Relaxed structures: amorphous Ge49Si14Te37

A learned potential made each cell by melting and quenching, and DFT then relaxed it at 0 K.

A cell of the glass, with its volume free (Ge49Si14Te37), relaxed in r2SCAN+rVV10:
100
Lattice="14.323 0 0 0 14.323 0 0 0 14.323" pbc="T T T"
Te 1.515 4.231 0.068
Te 6.479 7.675 0.062
Ge 8.616 11.143 0.613
Ge 8.016 13.573 0.604
Si 4.185 6.661 0.652
Te 2.474 8.467 0.684
Ge 5.522 13.53 0.748
Te 11.925 14.11 0.861
Ge 1.055 0.806 0.95
Te 1.005 12.366 1.142
Te 3.919 1.197 1.417
Te 4.373 11.263 1.358
Ge 6.623 9.963 1.542
Te 9.956 6.78 1.574
Te 7.518 3.553 1.884
Ge 9.662 0.318 2.083
Ge 12.188 10.336 2.22
Ge 7.432 6.533 2.466
Ge 13.178 12.552 2.598
Ge 9.883 10.902 2.712
Te 12.106 3.3 2.823
Te 0.104 7.049 2.773
Te 3.926 5.687 2.973
Ge 9.635 2.497 3.222
Si 12.64 8.54 3.715
Ge 5.837 4.03 3.875
Ge 9.622 13.032 3.912
Ge 3.654 0.803 4.017
Te 1.596 2.455 3.961
Ge 10.59 7.293 4.014
Te 6.67 9.096 4.088
Ge 9.262 9.287 4.447
Te 7.155 12.866 4.772
Si 14.298 5.897 5.006
Te 2.241 11.199 5.027
Ge 13.333 13.318 4.967
Si 12.605 4.291 5.105
Ge 5.359 2.026 5.248
Si 9.198 2.279 5.61
Te 6.758 5.757 5.597
Ge 0.511 0.828 5.771
Si 12.875 9.444 5.839
Ge 11.066 13.57 5.834
Ge 2.621 13.687 5.819
Ge 10.688 5.566 5.858
Ge 7.353 0.808 6.038
Te 2.177 5.097 5.997
Ge 14.219 11.374 6.149
Si 8.662 4.349 6.458
Ge 10.525 9.949 6.49
Ge 13.283 2.651 6.711
Ge 14.169 7.589 6.699
Te 2.453 7.867 6.682
Ge 11.127 1.466 6.858
Te 4.063 2.618 7.413
Si 10.445 12.071 7.552
Ge 11.081 6.499 8.104
Te 4.383 10.908 8.207
Ge 3.538 13.44 8.151
Ge 7.158 0.229 8.457
Te 7.534 8.32 8.457
Ge 10.157 8.671 8.518
Si 13.376 6.481 8.613
Ge 0.134 11.485 8.589
Ge 13.637 4.039 8.817
Si 8.221 4.133 8.777
Ge 8.469 12.489 8.967
Te 1.054 13.899 9
Ge 4.902 0.887 9.23
Ge 10.819 1.391 9.292
Ge 6.781 10.742 9.32
Ge 12.081 11.678 9.269
Te 6.008 5.025 9.462
Ge 8.489 1.91 9.586
Ge 1.461 9.524 9.647
Ge 10.119 5.081 9.834
Te 1.577 3.482 9.959
Si 11.799 3.393 10.22
Te 13.573 8.044 10.637
Ge 11.299 9.642 10.551
Te 11.594 13.742 10.948
Ge 6.889 7.136 10.965
Te 3.028 6.814 11.268
Si 9.204 12.48 11.327
Ge 4.007 1.734 11.665
Te 9.357 6.439 11.892
Te 6.845 10.435 11.91
Te 1.807 10.979 11.912
Te 8.528 2.149 12.21
Ge 0.583 2.948 12.314
Te 5.336 13.738 12.364
Te 1.154 0.425 12.636
Te 12.379 3.435 12.643
Ge 9.569 10.27 12.551
Si 7.947 14.071 12.566
Ge 3.685 9.114 12.67
Te 5.446 3.676 12.984
Si 3.528 5.274 13.214
Ge 13.779 11.82 13.161
Te 12.637 9.542 14.132

A cell of the glass, with its volume free (Ge49Si14Te37), relaxed in r2SCAN+rVV10:
100
Lattice="14.1763 0 0 0 14.1763 0 0 0 14.1763" pbc="T T T"
Ge 5.71 2.303 0.121
Ge 3.716 8.748 0.116
Si 1.826 1.478 0.209
Si 10.597 7.275 0.226
Te 1.574 6.443 0.274
Te 4.073 13.046 0.265
Te 13.727 12.365 0.365
Ge 10.789 4.933 0.648
Ge 6.029 7.852 0.658
Te 12.612 8.589 1.05
Ge 3.582 2.675 1.302
Ge 7.506 12.653 1.375
Te 8.638 8.355 1.498
Si 10.804 0.322 1.67
Si 0.714 14.173 1.689
Ge 7.002 0.908 1.808
Ge 8.772 4.312 1.768
Ge 12.8 4.401 1.847
Ge 3.072 5.017 1.894
Ge 13.949 6.586 2.147
Te 2.453 9.677 2.233
Te 5.511 5.853 2.348
Ge 9.161 1.962 2.351
Ge 3.869 11.804 2.528
Te 9.873 12.366 2.629
Ge 12.864 0.6 2.93
Ge 2.445 13.628 3.331
Si 3.641 1.56 3.44
Te 6.267 11.391 3.374
Ge 8.269 6.101 3.527
Te 12.475 2.97 4.068
Te 6.004 1.433 4.254
Ge 2.493 5.231 4.337
Te 10.8 7.257 4.314
Ge 5.122 8.513 4.39
Te 0.513 6.885 4.659
Ge 9.942 1.911 4.75
Te 1.894 2.717 4.988
Ge 9.301 9.581 5.11
Te 12.376 11.016 5.063
Ge 13.238 13.474 5.084
Te 8.545 4.105 5.622
Te 4.748 5.918 5.665
Te 3.486 10.188 5.775
Te 1.569 13.323 5.757
Te 7.181 8.307 6.142
Ge 10.627 5.558 6.288
Te 7.238 12.114 7.108
Te 12.363 0.514 7.309
Te 12.889 4.643 7.267
Ge 10.09 9.501 7.532
Si 12.301 10.605 7.591
Ge 2.375 2.253 7.744
Ge 5.019 10.87 7.722
Te 5.022 1.672 7.762
Ge 5.718 6.649 8.217
Te 0.361 9.767 8.305
Te 10.236 6.981 8.45
Te 2.221 4.827 8.663
Te 9.735 2.236 8.806
Si 11.739 12.603 8.776
Ge 7.598 14.038 8.948
Ge 0.458 0.6 8.994
Ge 5.376 8.903 9.14
Ge 7.856 6.057 9.33
Te 3.706 12.6 9.316
Si 11.709 3.811 9.359
Si 9.133 10.305 9.607
Ge 4.557 5.017 9.803
Ge 9.556 12.67 9.862
Ge 5.592 2.808 10.032
Ge 7.949 3.674 10.037
Ge 13.545 2.524 10.29
Te 3.213 8.494 10.508
Si 7.172 9.456 10.61
Te 13.373 12.82 10.685
Ge 5.98 13.29 10.771
Ge 0.113 10.236 10.935
Si 11.502 5.437 11.09
Ge 2.566 10.989 11.14
Ge 1.072 4.208 11.162
Te 13.75 6.497 11.183
Te 10.957 9.629 11.32
Si 7.791 7.309 11.4
Te 2.382 0.942 11.946
Ge 5.127 1.219 11.987
Ge 10.128 7.261 12.031
Ge 6.451 11.208 12.103
Si 8.676 3.241 12.26
Te 4.133 5.384 12.387
Ge 9.87 12.843 12.368
Ge 12.464 1.881 12.49
Te 8.273 0.784 12.739
Ge 10.928 3.779 12.7
Si 6.44 6.275 13.041
Ge 4.187 10.838 13.001
Ge 8.393 11.201 13.69
Ge 11.704 13.968 13.665
Te 0.036 3.314 13.947
Ge 7.297 4.213 13.958

A cell of the glass, with its volume free (Ge49Si14Te37), relaxed in r2SCAN+rVV10:
100
Lattice="14.0597 0 0 0 14.0597 0 0 0 14.0597" pbc="T T T"
Te 7.215 3.736 0.059
Te 9.435 12.164 0.137
Te 3.463 0.062 0.212
Ge 3.911 3.786 0.334
Si 12.285 6.139 0.265
Te 1.096 8.728 0.269
Ge 2.059 11.558 0.452
Ge 6.085 13.544 0.573
Te 1.297 3.857 0.857
Te 8.76 7.005 0.975
Ge 12.198 2.203 1.205
Te 4.673 10.023 1.199
Ge 9.884 1.437 1.627
Ge 3.214 7.78 1.613
Ge 13.312 7.661 1.789
Ge 11.81 4.526 2.002
Te 11.824 9.85 1.953
Si 8.344 3.175 2.265
Ge 4.142 2.389 2.58
Si 9.553 5.209 2.578
Te 14.003 1.043 2.855
Ge 12.429 12.757 2.989
Te 8.212 9.991 3.097
Si 6.571 13.775 3.055
Si 10.228 13.841 3.269
Ge 6.491 2.175 3.491
Te 6.002 6.569 3.608
Te 1.66 10.664 3.683
Ge 4.271 10.669 3.671
Ge 2.482 6.586 3.827
Si 0.098 6.858 3.872
Ge 2.934 4.097 4.033
Ge 8.414 12.462 3.977
Ge 12.955 4.795 4.194
Ge 0.648 3.091 4.521
Si 11.676 9.584 4.457
Si 4.981 12.826 4.458
Te 3 0.309 4.553
Ge 9.508 6.273 4.774
Ge 5.426 8.83 4.892
Si 9.546 8.778 4.963
Te 10.279 1.474 5.193
Ge 13.477 8.468 5.492
Te 11.861 11.899 5.494
Ge 7.368 5.548 5.662
Ge 3.318 7.904 5.742
Ge 6.583 3.196 5.784
Ge 11.38 5.329 6.046
Ge 1.496 9.567 6.189
Te 4.048 3.812 6.547
Ge 8.32 12.282 6.452
Ge 5.842 12.457 6.692
Ge 13.766 13.607 6.771
Ge 6.703 9.006 7.001
Te 0.651 2.236 7.057
Ge 8.97 9.91 7.093
Ge 2.712 0.313 7.222
Ge 12.54 7.08 7.227
Ge 4.238 6.364 7.426
Ge 9.373 0.301 7.475
Te 0.721 5.798 7.538
Ge 7.192 1.648 7.647
Si 6.569 6.707 7.604
Te 1.537 11.745 7.786
Ge 5.12 0.352 8.015
Te 4.776 10.456 7.991
Te 10.858 3.71 8.058
Ge 1.406 8.113 8.748
Te 12.232 13.937 8.885
Ge 11.608 7.48 9.439
Ge 12.663 11.306 9.37
Ge 9.647 9.164 9.538
Te 7.667 2.912 9.89
Te 7.441 6.341 9.916
Te 3.557 7.052 9.896
Si 11.549 5.122 10.125
Ge 7.194 9.052 10.15
Si 5.363 13.877 10.332
Te 1.322 0.426 10.447
Te 7.53 12.578 10.519
Te 13.725 8.375 10.788
Te 13.775 4.042 10.859
Te 10.679 10.986 11.104
Ge 0.191 12.179 11.207
Si 5.936 1.806 11.348
Te 10.995 1.277 11.619
Te 3.868 3.22 11.75
Ge 3.398 13.432 11.652
Te 2.586 10.921 11.765
Te 9.999 4.848 12.063
Ge 1.939 7.04 12.338
Te 7.08 9.104 12.81
Ge 13.319 1.434 13.018
Ge 7.125 11.732 13.034
Ge 0.199 5.386 13.096
Ge 10.557 7.316 13.053
Si 7.057 1.324 13.34
Ge 9.328 0.596 13.469
Te 4.356 6.378 13.746
Te 13.392 12.667 13.715

A cell of the glass, with its volume free (Ge49Si14Te37), relaxed in r2SCAN+rVV10:
100
Lattice="14.1709 0 0 0 14.1709 0 0 0 14.1709" pbc="T T T"
Si 3.755 2.781 0.061
Ge 1.446 3.245 0.309
Te 4.267 12.862 0.342
Ge 13.448 8.138 0.419
Te 13.117 5.55 1.356
Ge 12.142 2.267 1.532
Te 0.753 1.054 1.61
Si 2.502 6.894 1.603
Ge 1.84 10.995 1.859
Te 9.801 3.994 1.952
Si 1.337 4.918 1.99
Si 6.409 5.67 2.097
Ge 10.179 7.555 2.138
Te 5.382 9.39 2.089
Te 13.443 11.806 2.134
Te 10.754 14.138 2.179
Ge 0.992 8.638 2.254
Si 4.032 2.471 2.409
Ge 8.505 1.638 2.483
Si 4.588 7.028 2.535
Te 9.911 10.149 2.743
Ge 4.1 14.14 2.67
Ge 8.06 6.966 3.274
Te 6.613 13.2 3.308
Te 6.109 3.534 3.479
Ge 11.84 6.299 3.658
Ge 2.268 3.528 3.771
Si 12.234 10.303 3.853
Ge 13.495 8.219 4.007
Ge 7.535 9.284 4.227
Te 2.686 12.451 4.27
Ge 0.174 13.424 4.393
Ge 0.777 1.753 4.558
Te 12.669 3.168 4.689
Ge 11.475 0.268 4.829
Ge 4.293 6.793 4.836
Te 9.082 1.737 5.292
Te 8.558 5.403 5.306
Ge 6.039 11.132 5.289
Si 7.257 0.034 5.595
Te 3.194 8.953 5.618
Ge 2.923 4.947 5.715
Te 11.456 11.569 5.918
Te 4.962 0.968 6.093
Ge 6.274 6.283 6.2
Ge 13.955 7.789 6.401
Ge 13.909 12.295 6.662
Te 1.903 1.41 7.024
Ge 0.842 5.571 6.999
Te 11.409 7.488 7.027
Te 7.868 12.289 7.026
Ge 12.988 4.092 7.144
Te 7.123 8.562 7.095
Ge 4.716 4.871 7.454
Ge 4.744 9.867 7.613
Te 0.656 9.91 7.89
Ge 5.114 2.549 8.161
Ge 13.989 2.176 8.333
Ge 10.979 5.158 8.296
Ge 13.36 13.961 8.558
Te 7.588 2.105 9.221
Te 10.852 14.142 9.201
Si 1.46 5.649 9.353
Si 3.781 5.973 9.392
Te 10.593 9.754 9.413
Ge 13.144 9.369 9.845
Te 3.299 12.511 9.792
Te 3.931 8.412 9.905
Ge 3.505 2.4 10.049
Ge 1.099 3.329 10.117
Te 6.717 10.412 10.234
Te 8.044 6.578 10.254
Ge 0.781 13.186 10.33
Ge 0.025 7.165 10.634
Te 12.17 5.487 10.749
Ge 10.411 12.059 10.715
Ge 7.111 4.217 10.841
Ge 4.662 4.388 10.943
Si 4.301 0.347 10.982
Ge 6.753 0.36 11.164
Ge 13.822 11.2 11.338
Ge 8.034 12.351 11.346
Ge 0.12 2.837 12.406
Te 0.981 0.238 12.72
Ge 6.526 9.492 12.689
Ge 7.756 7.328 12.818
Si 0.933 7.742 12.838
Te 11.82 1.966 12.944
Te 1.558 10.28 12.857
Te 11.86 11.916 12.863
Ge 8.182 3.697 12.995
Si 3.541 0.655 13.154
Ge 4.374 4.956 13.257
Ge 10.562 4.485 13.462
Si 3.132 7.072 13.54
Te 7.209 1.331 13.625
Te 10.222 7.743 13.661
Ge 4.263 9.309 13.712
Te 7.885 11.49 13.799
Ge 6.686 5.392 13.942

A cell of the glass, with its volume free (Ge49Si14Te37), relaxed in r2SCAN+rVV10:
100
Lattice="14.1773 0 0 0 14.1773 0 0 0 14.1773" pbc="T T T"
Te 6.136 4.909 0.062
Si 8.558 9.499 0.109
Si 11.89 7.021 0.235
Si 2.811 1.602 0.337
Ge 12.961 0.9 0.374
Ge 4.946 10.665 0.429
Te 9.966 11.563 0.675
Ge 9.604 7.47 0.779
Ge 12.473 10.908 0.822
Te 10.009 3.606 1.122
Te 2.668 7.666 1.083
Si 2.924 11.587 1.441
Ge 0.908 5.694 1.536
Ge 6.929 10.19 1.716
Te 3.707 3.398 1.88
Ge 3.242 13.944 1.877
Te 5.81 0.203 2.25
Ge 13.21 7.12 2.225
Ge 13.534 9.588 2.685
Te 12.517 1.77 2.791
Te 6.279 8.03 2.989
Ge 8.877 7.602 3.141
Ge 1.547 10.688 3.277
Ge 1.709 4.233 3.36
Si 7.908 11.431 3.547
Te 9.04 13.765 3.463
Si 1.957 0.338 3.875
Si 0.532 2.218 3.933
Te 6.529 4.528 3.944
Ge 10.809 4.158 4.052
Ge 9.516 9.695 4.309
Te 12.488 12.706 4.412
Ge 8.88 5.593 4.49
Te 12.402 6.254 4.537
Ge 12.013 10.136 4.541
Si 0.836 12.548 4.661
Si 5.773 13.896 4.728
Te 2.197 8.768 4.897
Te 5.715 11.384 4.96
Ge 3.162 5.371 5.069
Ge 7.89 0.367 5.726
Te 3.636 0.699 5.86
Ge 11.728 1.105 6.257
Si 3.916 3.319 6.311
Si 6.226 3.804 6.35
Te 14.103 2.417 6.353
Ge 10.558 3.314 6.446
Ge 8.788 6.462 6.794
Te 5.166 7.677 6.827
Te 8.891 9.085 6.783
Ge 8.204 2.547 6.868
Te 1.249 6.002 6.928
Te 12.617 9.093 6.958
Ge 1.066 9.688 7.128
Te 1.415 12.277 7.112
Te 8.816 12.635 7.267
Si 6.604 5.766 7.601
Te 10.789 5.433 8.067
Si 3.179 6.968 8.201
Ge 11.78 11.356 8.397
Te 2.938 3.001 8.673
Te 12.039 0.585 8.844
Te 5.83 10.756 9.07
Te 5.911 0.404 9.222
Ge 8.108 1.89 9.23
Ge 2.31 8.893 9.286
Ge 9.579 14.112 9.319
Ge 3.69 5.213 9.773
Te 10.244 9.596 10.01
Te 6.25 5.497 10.117
Te 13.85 11.178 10.321
Ge 3.036 0.428 10.504
Te 13.273 6.853 10.541
Ge 3.895 10.246 10.66
Ge 6.951 12.549 10.653
Te 0.387 1.215 11.242
Si 12.38 9.248 11.191
Ge 11.683 3.462 11.301
Ge 1.456 7.757 11.314
Ge 7.484 2.994 11.396
Te 9.433 4.999 11.419
Ge 9.454 12.75 11.439
Ge 12.564 13.345 11.601
Ge 3.084 12.332 11.772
Ge 2.589 5.639 11.979
Te 7.499 9.077 12.036
Te 4.202 1.95 12.445
Ge 4.949 9.052 12.689
Ge 12.634 5.326 12.758
Te 8.716 0.772 12.916
Te 5.428 12.751 13.032
Ge 11.002 2.054 13.321
Ge 0.757 4.657 13.442
Ge 4.376 6.706 13.351
Ge 1.098 9.087 13.384
Ge 12.787 9.025 13.516
Ge 1.619 11.549 13.63
Ge 0.673 2.186 13.65
Ge 13.592 12.727 13.806
Ge 8.685 5.436 13.937

A cell of the glass, with its volume free (Ge49Si14Te37), relaxed in r2SCAN+rVV10:
100
Lattice="14.2721 0 0 0 14.2721 0 0 0 14.2721" pbc="T T T"
Te 1.04 0.325 0.004
Ge 9.103 4.399 0.239
Ge 8.438 1.985 0.364
Ge 5.984 1.703 0.524
Te 5.471 8.241 0.534
Si 13.113 3.457 0.566
Ge 4.807 3.914 0.708
Si 1.411 7.973 0.782
Si 3.51 11.895 0.79
Ge 11.867 7.308 0.917
Ge 7.422 11.419 1.069
Ge 3.243 9.525 1.189
Ge 2.378 4.039 1.364
Te 13.576 9.241 1.528
Te 9.744 12.602 1.695
Ge 13.496 1.322 1.802
Si 1.859 13.185 1.911
Ge 12.431 5.2 2.113
Ge 5.416 12.379 2.134
Te 6.71 5.268 2.182
Ge 7.348 9.252 2.168
Ge 1.836 6.215 2.338
Ge 9.323 0.888 2.397
Ge 5.328 0.52 2.544
Te 9.647 7.9 2.459
Ge 1.278 2.37 2.851
Ge 2.973 0.587 3.308
Te 14.182 12.37 3.346
Te 10.36 4.32 3.456
Si 3.137 9.486 3.583
Ge 11.298 1.792 3.684
Ge 14.106 6.046 3.713
Ge 10.959 10.12 3.703
Ge 7.324 1.11 3.82
Ge 7.61 3.545 4.121
Ge 3.212 7.122 4.116
Si 5.361 6.157 4.198
Ge 4.835 11.079 4.162
Ge 0.956 10.161 4.453
Ge 6.827 9.722 4.552
Te 0.374 3.743 4.977
Te 8.835 11.297 4.989
Ge 13.981 8.138 5.2
Te 5.235 3.954 5.5
Ge 6.42 7.622 5.757
Te 3.513 0.33 5.874
Ge 10.234 1.339 5.925
Te 11.669 8.917 5.94
Ge 13.882 0.55 6.127
Si 3.815 12.089 6.064
Te 7.682 0.598 6.337
Ge 2.655 6.381 6.421
Te 11.577 13.393 6.382
Te 8.674 6.679 6.47
Ge 7.825 4.124 6.647
Ge 1.714 11.062 6.607
Ge 2.469 3.868 6.787
Te 11.813 5.242 6.794
Ge 0.71 7.488 7.352
Ge 4.648 7.403 7.483
Ge 11.223 2.851 7.666
Te 0.796 13.179 7.909
Te 5.16 11.606 8.147
Si 13.337 1.87 8.228
Te 8.666 9.483 8.393
Ge 1.672 9.467 8.473
Ge 13.451 6.043 8.819
Si 4.077 9.36 8.813
Te 0.718 3.682 8.962
Te 5.297 5.398 9.052
Ge 12.684 12.468 9.154
Te 9.495 3.025 9.579
Te 12.261 9.094 9.624
Te 9.189 11.98 9.559
Ge 0.155 10.685 10.045
Ge 7.782 7.799 10.258
Te 13.029 0.71 10.53
Te 1.771 6.566 10.752
Ge 6.822 11.906 10.801
Te 7.086 0.35 11.106
Te 5.223 8.964 11.146
Ge 4.326 6.386 11.266
Te 11.744 5.618 11.439
Ge 10.874 1.997 11.538
Te 3.828 2.587 11.635
Si 11.482 9.469 11.98
Te 7.605 4.819 12.182
Te 1.166 10.374 12.444
Te 9.028 8.885 12.595
Te 3.901 12.72 12.649
Ge 9.205 0.606 12.737
Si 5.184 4.555 12.696
Si 5.131 0.724 12.78
Ge 0.673 7.827 12.79
Si 12.505 7.546 12.875
Ge 8.011 11.319 12.921
Te 12.208 11.742 12.923
Ge 11.254 3.756 13.274
Si 9.912 12.68 13.372
Te 0.832 4.234 13.49
